Relaxed point defects in HfWC2 (P63/mmc)

Each is one defect in a periodic cell, named by the atoms that it adds and removes. Nearby atoms may have rearranged, and its site needn't be the most stable one. Unless it was free, the lattice is the bulk crystal's, which may come from another functional.

O in place of one C atom (C35Hf18OW18), relaxed in r2SCAN:
72
Lattice="-9.3605 0 0 4.6802 -8.1064 0 0 0 10.6056" pbc="T T T"
Hf 0 -5.405 0.019
Hf -4.68 -2.701 0.011
Hf -1.56 -2.702 0.019
Hf 1.56 -2.702 0.019
Hf -6.239 0 0.011
Hf -3.121 0 0.011
O -4.68 -6.305 1.19
C -1.582 -6.308 1.373
C 1.582 -6.308 1.373
C -6.227 -3.62 1.373
C -3.133 -3.62 1.373
C 0 -3.603 1.393
C -7.809 -0.881 1.373
C -4.68 -0.901 1.379
C -1.551 -0.881 1.373
W -3.08 -7.229 2.701
W 0 -7.198 2.651
W 3.08 -7.229 2.701
W -4.68 -4.458 2.701
W -1.59 -4.521 2.652
W 1.59 -4.521 2.652
W -6.247 -1.805 2.651
W -3.114 -1.805 2.651
W 0 -1.767 2.652
C -4.68 -6.305 3.864
C -1.563 -6.321 3.942
C 1.563 -6.321 3.942
C -6.226 -3.597 3.942
C -3.135 -3.597 3.942
C 0 -3.603 3.916
C -7.788 -0.891 3.942
C -4.68 -0.901 3.925
C -1.572 -0.891 3.942
Hf -4.68 -8.1 5.314
Hf -6.235 -5.408 5.314
Hf -3.126 -5.408 5.314
Hf 0 -5.404 5.302
Hf -4.68 -2.697 5.314
Hf -1.56 -2.702 5.302
Hf 1.56 -2.702 5.302
Hf -6.236 -0.002 5.314
Hf -3.124 -0.002 5.314
C -3.118 -7.207 6.681
C 0 -7.206 6.686
C 3.118 -7.207 6.681
C -4.68 -4.501 6.681
C -1.559 -4.503 6.681
C 1.559 -4.503 6.681
C -6.24 -1.801 6.686
C -3.121 -1.801 6.686
C 0 -1.802 6.681
W -4.68 -6.305 7.953
W -1.557 -6.305 7.956
W 1.557 -6.305 7.956
W -6.242 -3.6 7.956
W -3.119 -3.6 7.956
W 0 -3.603 7.969
W -7.799 -0.903 7.956
W -4.68 -0.901 7.966
W -1.562 -0.903 7.956
C -3.115 -7.209 9.225
C 0 -7.206 9.24
C 3.115 -7.209 9.225
C -4.68 -4.497 9.225
C -1.553 -4.499 9.235
C 1.553 -4.499 9.235
C -6.24 -1.801 9.24
C -3.121 -1.801 9.24
C 0 -1.81 9.235
Hf -3.086 -5.384 10.526
Hf 3.086 -5.384 10.526
Hf 0 -0.04 10.526
